Relaxed structures: P63/mmc Pt2B(0001) on P-1 Bi4O7(110)

9 cells of Pt2B(0001) on 1 of Bi4O7(110), with [5-4-10] along [001]; the film is strained by +1.4% and −4.2% in the plane and +1.6% along its normal. The learned potential PET-MAD placed the film on the substrate, for up to three pairs of terminations. DFT then relaxed up to 6 Å on each side of the interface, with the rest of the substrate held and the rest of the film rigid, and the same atoms of each slab alone.

The interface (27 B, 40 Bi, 70 O and 54 Pt atoms), relaxed in r2SCAN+rVV10:
191
Lattice="7.8012 0 0 -1.9497 8.2982 0 0 0 56" pbc="T T F"
Bi 2.524 2.002 7.608
O 4.434 1.178 8.031
O 0.524 1.265 8.034
Bi 0.451 5.276 8.633
O 2.637 3.734 8.839
Bi 4.598 5.578 8.812
O -1.169 6.715 8.907
O 1.999 6.738 8.951
O 6.193 4.111 9.104
Bi 0.487 0.311 9.846
O 2.453 1.141 9.788
Bi 4.389 0.245 9.864
O 4.401 7.742 9.903
O 0.736 4.788 10.673
O 4.112 5.007 10.805
O 0.095 1.998 11.021
O 4.754 2.01 10.979
Bi 2.509 3.403 10.983
Bi 6.333 3.474 11.159
O -1.089 7.644 11.64
O 2.122 7.716 11.79
Bi 4.264 6.601 12.462
Bi 0.507 6.398 12.553
O 2.693 5.287 13.243
O 5.894 5.418 13.364
Bi 0.389 1.158 13.785
O 6.607 2.664 13.938
Bi 4.265 1.248 13.978
O 1.96 2.637 13.992
O 0.64 7.992 14.143
O 4.044 8.126 14.321
O 0.394 5.219 15.003
Bi 2.332 4.38 15.114
Bi 6.232 4.38 15.114
O 4.27 3.541 15.225
O 0.619 0.633 15.908
O 4.023 0.767 16.085
O 2.703 6.123 16.236
O 5.858 6.095 16.291
Bi 0.398 7.511 16.25
Bi 4.274 7.601 16.444
O 6.571 3.341 16.865
O 1.97 3.473 16.986
Bi 4.15 2.392 17.649
Bi 0.386 2.142 17.808
O 2.566 1.061 18.472
O 5.766 1.192 18.593
Bi 6.113 5.231 19.013
Bi 2.188 5.32 19.207
O -0.117 6.709 19.221
O 4.53 6.736 19.167
O 0.513 3.766 19.372
O 3.916 3.9 19.55
O 0.266 0.993 20.232
Bi 2.204 0.154 20.343
Bi 6.105 0.154 20.343
O 2.192 7.613 20.454
O 6.344 4.706 21.136
O 1.946 4.84 21.314
O 2.576 1.897 21.465
O 5.73 1.869 21.519
Bi 0.271 3.285 21.479
Bi 4.147 3.375 21.673
O 4.494 7.413 22.093
O -0.107 7.545 22.214
Bi 2.073 6.464 22.878
Bi 6.11 6.214 23.037
O 0.489 5.133 23.7
O 3.689 5.265 23.821
Bi 5.986 1.004 24.242
Bi 2.061 1.094 24.436
O -0.244 2.483 24.45
O 4.402 2.51 24.395
O -1.564 7.838 24.601
O 1.839 7.972 24.778
O 5.991 5.065 25.461
Bi 0.127 4.226 25.572
Bi 4.028 4.226 25.572
O 2.065 3.387 25.683
O 6.216 0.48 26.365
O 1.819 0.614 26.543
O 3.653 5.942 26.748
O 0.499 5.969 26.694
Bi 5.995 7.358 26.708
Bi 2.07 7.447 26.901
O 4.367 3.187 27.322
O -0.234 3.319 27.443
Bi 5.981 2.004 28.241
Bi 2.022 2.166 28.191
O 0.331 0.907 28.864
O 3.385 1.007 29.343
Bi 3.878 5.085 29.446
Bi 0.057 5.086 29.489
O 5.274 6.699 29.596
O 2.199 6.419 29.721
O 6.19 3.625 29.779
O 1.616 3.683 29.986
Bi 7.692 0.112 30.738
O 5.846 1.102 30.657
O -0.175 7.479 31.062
Bi 1.995 8.152 31.051
O 4.011 4.082 31.419
O -0.356 4.775 31.685
O 0.365 1.874 31.847
Bi 5.969 3.016 31.849
Bi 2.062 3.345 32.188
O 5.243 7.341 32.46
O 3.276 1.613 32.867
Bi -0.592 6.451 32.885
O 1.615 6.605 33.09
Pt 3.323 1.43 34.906
Pt 6.115 0.417 34.998
Pt 0.478 2.292 35.033
Pt 5.487 3.198 34.978
Pt 2.667 4.145 35.049
Pt 1.945 6.867 35.045
Pt 4.813 5.957 35.062
Pt -0.179 5.001 35.219
Pt -0.782 7.868 35.213
B 4.48 0.178 36.344
B 6.618 1.991 36.383
B 3.846 2.959 36.385
B 3.188 5.701 36.432
B 1.647 1.165 36.47
B 1.023 3.814 36.493
B 5.912 4.765 36.46
B 5.284 7.559 36.463
B 0.335 6.625 36.598
Pt 3.317 1.376 37.725
Pt 2.051 6.903 37.798
Pt 6.115 0.477 37.89
Pt 0.467 2.288 37.915
Pt 5.469 3.208 37.87
Pt 2.66 4.125 37.879
Pt -0.183 5.041 37.939
Pt 4.821 5.986 37.911
Pt -0.856 7.831 37.923
Pt 0.019 0.782 40.267
Pt 5.003 1.704 40.267
Pt 2.186 2.626 40.267
Pt -0.631 3.548 40.267
Pt 4.353 4.47 40.267
Pt 1.536 5.392 40.267
Pt -1.281 6.314 40.267
Pt 3.703 7.236 40.267
Pt 0.886 8.158 40.267
B 4.481 0.124 41.678
B 1.664 1.046 41.678
B 6.648 1.968 41.678
B 3.831 2.89 41.678
B 1.014 3.812 41.678
B 5.998 4.734 41.678
B 3.181 5.656 41.678
B 0.364 6.578 41.678
B 5.349 7.5 41.678
Pt 0.018 0.783 43.09
Pt 5.003 1.705 43.09
Pt 2.185 2.627 43.09
Pt -0.632 3.549 43.09
Pt 4.353 4.471 43.09
Pt 1.536 5.393 43.09
Pt -1.282 6.315 43.09
Pt 3.703 7.237 43.09
Pt 0.886 8.159 43.09
Pt 4.466 0.085 45.49
Pt 1.649 1.007 45.49
Pt 6.633 1.929 45.49
Pt 3.816 2.851 45.49
Pt 0.999 3.773 45.49
Pt 5.983 4.695 45.49
Pt 3.166 5.617 45.49
Pt 0.349 6.539 45.49
Pt 5.334 7.461 45.49
B 0 0.739 46.962
B 4.984 1.661 46.962
B 2.167 2.583 46.962
B -0.65 3.505 46.962
B 4.334 4.427 46.962
B 1.517 5.349 46.962
B -1.3 6.271 46.962
B 3.685 7.193 46.962
B 0.867 8.115 46.962
Pt 4.463 0.083 48.336
Pt 1.647 1.005 48.336
Pt 6.631 1.927 48.336
Pt 3.814 2.849 48.336
Pt 0.997 3.771 48.336
Pt 5.981 4.693 48.336
Pt 3.164 5.615 48.336
Pt 0.347 6.537 48.336
Pt 5.331 7.459 48.336

The slab of P-1 Bi4O7(110) alone (40 Bi and 70 O atoms), relaxed in r2SCAN+rVV10:
110
Lattice="7.8012 0 0 -1.9497 8.2982 0 0 0 40.32" pbc="T T F"
Bi 2.524 2.002 7.425
O 4.434 1.178 7.848
O 0.524 1.265 7.851
Bi 0.451 5.276 8.451
Bi 4.598 5.578 8.629
O 2.637 3.734 8.657
O -1.169 6.715 8.724
O 1.999 6.738 8.768
O 6.193 4.111 8.921
O 2.453 1.141 9.605
Bi 4.389 0.245 9.681
Bi 0.487 0.311 9.663
O 4.401 7.742 9.72
O 0.736 4.788 10.49
O 4.112 5.007 10.622
O 0.095 1.998 10.838
O 4.754 2.01 10.797
Bi 2.509 3.403 10.8
Bi 6.333 3.474 10.976
O -1.089 7.644 11.457
O 2.122 7.716 11.607
Bi 4.264 6.601 12.28
Bi 0.507 6.398 12.37
O 2.693 5.287 13.06
O 5.894 5.418 13.181
Bi 0.389 1.158 13.602
Bi 4.265 1.248 13.795
O 1.96 2.637 13.81
O 6.607 2.664 13.755
O 0.64 7.992 13.961
O 4.044 8.126 14.138
O 0.394 5.219 14.82
Bi 2.332 4.38 14.931
Bi 6.232 4.38 14.931
O 4.27 3.541 15.043
O 0.619 0.633 15.725
O 4.023 0.767 15.902
O 2.703 6.123 16.053
O 5.858 6.095 16.108
Bi 0.398 7.511 16.068
Bi 4.274 7.601 16.261
O 6.571 3.341 16.682
O 1.97 3.473 16.803
Bi 4.15 2.392 17.466
Bi 0.386 2.142 17.625
O 2.566 1.061 18.289
O 5.766 1.192 18.41
Bi 6.113 5.231 18.831
Bi 2.188 5.32 19.024
O -0.117 6.709 19.038
O 4.53 6.736 18.984
O 0.513 3.766 19.189
O 3.916 3.9 19.367
O 0.266 0.993 20.049
Bi 2.204 0.154 20.16
Bi 6.105 0.154 20.16
O 2.192 7.613 20.271
O 6.344 4.706 20.954
O 1.946 4.84 21.131
O 2.576 1.897 21.282
O 5.73 1.869 21.337
Bi 0.271 3.285 21.296
Bi 4.147 3.375 21.49
O 4.494 7.413 21.911
O -0.107 7.545 22.032
Bi 2.073 6.464 22.695
Bi 6.11 6.214 22.854
O 0.489 5.133 23.518
O 3.689 5.265 23.639
Bi 5.986 1.004 24.059
O 4.402 2.51 24.213
Bi 2.061 1.094 24.253
O -0.244 2.483 24.267
O -1.564 7.838 24.418
O 1.839 7.972 24.596
O 5.991 5.065 25.278
Bi 0.127 4.226 25.389
Bi 4.028 4.226 25.389
O 2.065 3.387 25.5
O 6.216 0.48 26.182
O 1.819 0.614 26.36
O 0.499 5.969 26.511
Bi 5.995 7.358 26.525
O 3.653 5.942 26.565
Bi 2.07 7.447 26.719
O 4.367 3.187 27.139
O -0.234 3.319 27.26
Bi 1.945 2.197 27.936
Bi 5.993 1.995 28.045
O 0.313 0.873 28.669
O 3.618 1.046 28.847
Bi 3.918 5.085 29.338
Bi -0.07 5.218 29.515
O 2.433 6.622 29.47
O 5.494 6.534 29.579
O 6.135 3.565 29.722
O 1.738 3.838 29.844
O 0.022 7.485 30.32
Bi 0.075 0.028 30.609
Bi 1.929 8.282 30.616
O 5.871 0.762 30.709
O 4.056 4.451 31.401
O 0.48 1.849 31.487
O 3.627 1.858 31.59
Bi 5.655 2.964 31.685
O -0.167 4.888 31.662
Bi 2.011 3.316 31.862
O 1.741 7.325 32.451
O 6.049 7.452 32.493
Bi -0.053 6.448 33.068

The strained slab of P63/mmc Pt2B(0001) alone (27 B and 54 Pt atoms), relaxed in r2SCAN+rVV10:
81
Lattice="7.8012 0 0 -1.9497 8.2982 0 0 0 26.88" pbc="T T F"
Pt 6.12 0.524 6.777
Pt 3.303 1.445 6.777
Pt 0.486 2.368 6.777
Pt 5.469 3.29 6.776
Pt 2.652 4.212 6.777
Pt -0.165 5.133 6.777
Pt 4.819 6.057 6.777
Pt 2.002 6.978 6.777
Pt -0.815 7.9 6.777
B 4.461 0.262 8.159
B 1.643 1.183 8.159
B 6.627 2.106 8.159
B 3.811 3.028 8.159
B 0.993 3.95 8.159
B 5.977 4.872 8.159
B 3.161 5.794 8.159
B 0.343 6.716 8.159
B 5.328 7.638 8.16
Pt 6.107 0.545 9.632
Pt 3.289 1.468 9.632
Pt 0.472 2.39 9.632
Pt 5.457 3.311 9.632
Pt 2.64 4.234 9.632
Pt -0.177 5.157 9.632
Pt 4.808 6.077 9.632
Pt 1.99 7 9.632
Pt -0.827 7.923 9.632
Pt 4.457 0.31 12.029
Pt 1.64 1.232 12.029
Pt 6.624 2.154 12.029
Pt 3.807 3.076 12.029
Pt 0.99 3.998 12.029
Pt 5.974 4.92 12.029
Pt 3.157 5.842 12.029
Pt 0.34 6.764 12.029
Pt 5.324 7.686 12.029
B 6.102 0.575 13.441
B 3.285 1.497 13.441
B 0.468 2.419 13.441
B 5.452 3.341 13.441
B 2.635 4.263 13.441
B -0.182 5.185 13.441
B 4.803 6.107 13.441
B 1.986 7.029 13.441
B -0.832 7.951 13.441
Pt 4.457 0.312 14.853
Pt 1.639 1.234 14.853
Pt 6.624 2.156 14.853
Pt 3.807 3.078 14.853
Pt 0.99 4 14.853
Pt 5.974 4.922 14.853
Pt 3.157 5.844 14.853
Pt 0.34 6.766 14.853
Pt 5.324 7.688 14.853
Pt 6.087 0.536 17.253
Pt 3.27 1.458 17.253
Pt 0.453 2.38 17.253
Pt 5.438 3.302 17.253
Pt 2.621 4.224 17.253
Pt -0.197 5.146 17.253
Pt 4.788 6.068 17.253
Pt 1.971 6.99 17.253
Pt -0.847 7.912 17.253
B 4.438 0.268 18.725
B 1.621 1.19 18.725
B 6.606 2.112 18.725
B 3.788 3.034 18.725
B 0.971 3.956 18.725
B 5.956 4.878 18.725
B 3.139 5.8 18.725
B 0.322 6.722 18.725
B 5.306 7.644 18.725
Pt 6.085 0.533 20.099
Pt 3.268 1.456 20.099
Pt 0.451 2.377 20.099
Pt 5.435 3.3 20.099
Pt 2.618 4.221 20.099
Pt -0.199 5.144 20.099
Pt 4.785 6.066 20.099
Pt 1.968 6.988 20.099
Pt -0.849 7.91 20.099

The interface (27 B, 40 Bi, 70 O and 54 Pt atoms), relaxed in r2SCAN+rVV10:
191
Lattice="7.8012 0 0 -1.9497 8.2982 0 0 0 56" pbc="T T F"
Bi 6.287 2.328 7.393
O 0.072 1.221 8.042
O 4.733 1.158 8.004
Bi 0.501 5.342 8.521
O 2.616 4.084 8.759
Bi 4.113 5.711 8.758
O 6.258 3.802 8.891
O -1.087 6.769 8.868
O 2.11 6.794 8.875
Bi 0.489 0.257 9.836
O 2.406 1.137 9.785
Bi 4.33 0.348 9.863
O 4.33 7.778 9.972
O 0.598 4.831 10.549
Bi 2.497 3.35 10.75
O 4.205 5.008 10.739
O 4.678 2.123 10.908
O 0.061 1.969 10.978
Bi 6.367 3.526 11.092
O -1.147 7.628 11.675
O 2.082 7.733 11.727
Bi 4.267 6.594 12.404
Bi 0.494 6.382 12.522
O 2.693 5.287 13.189
O 5.894 5.418 13.309
Bi 0.389 1.158 13.73
Bi 4.265 1.248 13.924
O 1.96 2.637 13.938
O 6.607 2.664 13.884
O 0.64 7.992 14.089
O 4.044 8.126 14.267
O 0.394 5.219 14.949
Bi 2.332 4.38 15.06
Bi 6.232 4.38 15.06
O 4.27 3.541 15.171
O 0.619 0.633 15.853
O 4.023 0.767 16.031
O 2.703 6.123 16.182
O 5.858 6.095 16.236
Bi 0.398 7.511 16.196
Bi 4.274 7.601 16.39
O 6.571 3.341 16.81
O 1.97 3.473 16.931
Bi 4.15 2.392 17.595
Bi 0.386 2.142 17.754
O 2.566 1.061 18.417
O 5.766 1.192 18.538
Bi 6.113 5.231 18.959
O 4.53 6.736 19.112
Bi 2.188 5.32 19.153
O -0.117 6.709 19.167
O 0.513 3.766 19.318
O 3.916 3.9 19.495
O 0.266 0.993 20.178
Bi 2.204 0.154 20.289
Bi 6.105 0.154 20.289
O 2.192 7.613 20.4
O 6.344 4.706 21.082
O 1.946 4.84 21.26
O 2.576 1.897 21.41
Bi 0.271 3.285 21.425
O 5.73 1.869 21.465
Bi 4.147 3.375 21.618
O 4.494 7.413 22.039
O -0.107 7.545 22.16
Bi 2.073 6.464 22.824
Bi 6.11 6.214 22.982
O 0.489 5.133 23.646
O 3.689 5.265 23.767
Bi 5.986 1.004 24.188
O 4.402 2.51 24.341
Bi 2.061 1.094 24.381
O -0.244 2.483 24.396
O -1.564 7.838 24.547
O 1.839 7.972 24.724
O 5.991 5.065 25.406
Bi 0.127 4.226 25.517
Bi 4.028 4.226 25.517
O 2.065 3.387 25.628
O 6.216 0.48 26.311
O 1.819 0.614 26.488
O 0.499 5.969 26.639
O 3.653 5.942 26.694
Bi 5.995 7.358 26.654
Bi 2.07 7.447 26.847
O 4.367 3.187 27.268
O -0.234 3.319 27.389
Bi 1.964 2.234 28.033
Bi 5.991 2.013 28.183
O 0.399 0.874 28.841
O 3.601 1.02 28.906
Bi 3.891 5.076 29.408
O 2.449 6.661 29.512
O 5.561 6.471 29.667
Bi -0.062 5.181 29.844
O 6.077 3.568 29.864
O 1.832 3.763 30.023
Bi 3.915 0.039 30.699
O 5.939 0.798 30.659
O 0.067 7.442 30.75
Bi -1.841 8.261 30.691
O 4.012 4.729 31.608
O 0.36 1.794 31.746
O 3.518 1.786 31.742
Bi 6.139 2.859 31.893
O -0.172 4.5 31.861
Bi 1.973 3.244 32.083
O 2.378 7.303 32.456
O 5.643 7.397 32.55
Bi 4.031 6.229 33.056
Pt 3.468 0.516 35.218
Pt 0.679 1.447 35.24
Pt 5.677 2.354 35.224
Pt 0.012 4.18 35.224
Pt -0.659 6.978 35.23
Pt 2.846 3.246 35.25
Pt 5.03 5.087 35.374
Pt 2.146 6.006 35.37
Pt 4.307 7.932 35.409
B 1.827 0.237 36.615
B 4.001 2.075 36.619
B 1.155 3.011 36.63
B 0.451 5.776 36.633
B 6.822 1.219 36.703
B 6.187 3.895 36.687
B 3.305 4.825 36.731
B 5.536 6.719 36.735
B 2.644 7.65 36.725
Pt 3.456 0.554 38.122
Pt 0.65 1.441 38.13
Pt 5.621 2.37 38.124
Pt 2.773 3.281 38.13
Pt 0.002 4.226 38.122
Pt 4.962 5.142 38.133
Pt -0.619 6.991 38.135
Pt 2.17 6.08 38.165
Pt 4.356 7.898 38.177
Pt 1.742 0.224 40.539
Pt 6.726 1.146 40.539
Pt 3.909 2.068 40.539
Pt 1.092 2.99 40.539
Pt 6.076 3.912 40.539
Pt 3.259 4.834 40.539
Pt 0.442 5.756 40.539
Pt 5.426 6.678 40.539
Pt 2.609 7.6 40.539
B 3.387 0.488 41.951
B 0.57 1.411 41.951
B 5.554 2.333 41.951
B 2.737 3.255 41.951
B -0.08 4.177 41.951
B 4.904 5.099 41.951
B 2.087 6.021 41.951
B -0.73 6.943 41.951
B 4.254 7.865 41.951
Pt 1.741 0.225 43.363
Pt 6.725 1.147 43.363
Pt 3.908 2.069 43.363
Pt 1.091 2.991 43.363
Pt 6.075 3.913 43.363
Pt 3.258 4.835 43.363
Pt 0.441 5.757 43.363
Pt 5.425 6.679 43.363
Pt 2.608 7.601 43.363
Pt 3.372 0.45 45.763
Pt 0.555 1.371 45.763
Pt 5.539 2.293 45.763
Pt 2.722 3.216 45.763
Pt -0.095 4.138 45.763
Pt 4.889 5.06 45.763
Pt 2.072 5.982 45.763
Pt -0.745 6.904 45.763
Pt 4.239 7.826 45.763
B 1.723 0.181 47.235
B 6.707 1.103 47.235
B 3.89 2.025 47.235
B 1.073 2.947 47.235
B 6.057 3.869 47.235
B 3.24 4.791 47.235
B 0.423 5.713 47.235
B 5.407 6.636 47.235
B 2.59 7.558 47.235
Pt 3.369 0.447 48.609
Pt 0.552 1.369 48.609
Pt 5.536 2.291 48.609
Pt 2.719 3.213 48.609
Pt -0.098 4.135 48.609
Pt 4.886 5.057 48.609
Pt 2.069 5.979 48.609
Pt -0.748 6.901 48.609
Pt 4.237 7.823 48.609

The slab of P-1 Bi4O7(110) alone (40 Bi and 70 O atoms), relaxed in r2SCAN+rVV10:
110
Lattice="7.8012 0 0 -1.9497 8.2982 0 0 0 40.32" pbc="T T F"
Bi 6.287 2.328 7.263
O 0.072 1.221 7.912
O 4.733 1.158 7.875
Bi 0.501 5.342 8.391
O 2.616 4.084 8.63
Bi 4.113 5.711 8.628
O -1.087 6.769 8.739
O 2.11 6.794 8.745
O 6.258 3.802 8.761
Bi 0.489 0.257 9.706
Bi 4.33 0.348 9.733
O 2.406 1.137 9.656
O 4.33 7.778 9.842
O 0.598 4.831 10.42
Bi 2.497 3.35 10.62
O 4.205 5.008 10.609
O 0.061 1.969 10.848
O 4.678 2.123 10.779
Bi 6.367 3.526 10.963
O -1.147 7.628 11.545
O 2.082 7.733 11.597
Bi 4.267 6.594 12.274
Bi 0.494 6.382 12.392
O 2.693 5.287 13.059
O 5.894 5.418 13.18
Bi 0.389 1.158 13.601
Bi 4.265 1.248 13.794
O 1.96 2.637 13.809
O 6.607 2.664 13.754
O 0.64 7.992 13.959
O 4.044 8.126 14.137
O 0.394 5.219 14.819
Bi 2.332 4.38 14.93
Bi 6.232 4.38 14.93
O 4.27 3.541 15.041
O 0.619 0.633 15.724
O 4.023 0.767 15.901
O 2.703 6.123 16.052
O 5.858 6.095 16.107
Bi 0.398 7.511 16.066
Bi 4.274 7.601 16.26
O 6.571 3.341 16.681
O 1.97 3.473 16.802
Bi 4.15 2.392 17.465
Bi 0.386 2.142 17.624
O 2.566 1.061 18.288
O 5.766 1.192 18.409
Bi 6.113 5.231 18.829
Bi 2.188 5.32 19.023
O -0.117 6.709 19.037
O 4.53 6.736 18.983
O 0.513 3.766 19.188
O 3.916 3.9 19.366
O 0.266 0.993 20.048
Bi 2.204 0.154 20.159
Bi 6.105 0.154 20.159
O 2.192 7.613 20.27
O 6.344 4.706 20.952
O 1.946 4.84 21.13
O 2.576 1.897 21.281
O 5.73 1.869 21.335
Bi 0.271 3.285 21.295
Bi 4.147 3.375 21.489
O 4.494 7.413 21.909
O -0.107 7.545 22.03
Bi 2.073 6.464 22.694
Bi 6.11 6.214 22.853
O 0.489 5.133 23.517
O 3.689 5.265 23.637
Bi 5.986 1.004 24.058
O 4.402 2.51 24.211
Bi 2.061 1.094 24.252
O -0.244 2.483 24.266
O -1.564 7.838 24.417
O 1.839 7.972 24.594
O 5.991 5.065 25.277
Bi 0.127 4.226 25.388
Bi 4.028 4.226 25.388
O 2.065 3.387 25.499
O 6.216 0.48 26.181
O 1.819 0.614 26.359
O 0.499 5.969 26.51
Bi 5.995 7.358 26.524
O 3.653 5.942 26.564
Bi 2.07 7.447 26.717
O 4.367 3.187 27.138
O -0.234 3.319 27.259
Bi 1.967 2.217 27.917
Bi 5.989 2.014 28.036
O 0.397 0.856 28.717
O 3.586 0.987 28.784
Bi 3.889 5.083 29.338
O 2.412 6.655 29.445
O 5.584 6.48 29.55
O 6.041 3.598 29.704
Bi -0.051 5.267 29.686
O 1.867 3.786 29.892
O 5.926 0.829 30.495
Bi 3.914 0.05 30.609
Bi -1.866 8.264 30.584
O 0.055 7.456 30.667
O 4.002 4.814 31.543
O 0.357 1.829 31.551
O 3.531 1.839 31.577
Bi 6.145 2.894 31.676
O -0.167 4.529 31.663
Bi 1.963 3.273 31.912
O 2.399 7.363 32.381
O 5.523 7.465 32.436
Bi 3.991 6.279 33.05
